Relaxed crystal structures

NbVF6 (P1), relaxed in r2SCAN+U:
{"group": "P1", "cell": {"a": 5.016, "b": 5.018, "c": 5.894, "alpha": 68.15, "beta": 65.42, "gamma": 61.57}, "sites": [["Nb", "1a", 0, 0, 0], ["V", "1a", 0.8134, 0.8045, 0.5385], ["F", "1a", 0.0268, 0.3916, 0.7667], ["F", "1a", 0.2125, 0.8908, 0.2589], ["F", "1a", 0.3962, 0.7535, 0.7614], ["F", "1a", 0.6186, 0.1927, 0.2811], ["F", "1a", 0.7507, 0.0306, 0.793], ["F", "1a", 0.9165, 0.621, 0.2312]]}

V4NF5 (C2), relaxed in r2SCAN+U:
{"group": "C2", "cell": {"a": 10.387, "b": 5.399, "c": 5.794, "beta": 131.37}, "sites": [["V", "4c", 0.097, 0.015, 0.9183], ["V", "4c", 0.4094, -0.0135, 0.6188], ["N", "2a", 0, 0.297, 0], ["F", "2b", 0, 0.1853, 0.5], ["F", "4c", 0.1525, 0.8374, 0.3093], ["F", "4c", 0.35, 0.156, 0.1932]]}

NaMgGaF6 (R3), relaxed in r2SCAN+U:
{"group": "R3", "cell": {"a": 5.349, "c": 13.181}, "sites": [["Na", "3a", 0, 0, 0.22], ["Mg", "3a", 0, 0, -0.0377], ["Ga", "3a", 0, 0, 0.4621], ["F", "9b", 0.1065, 0.3436, 0.0458], ["F", "9b", 0.9053, 0.6576, 0.877]]}
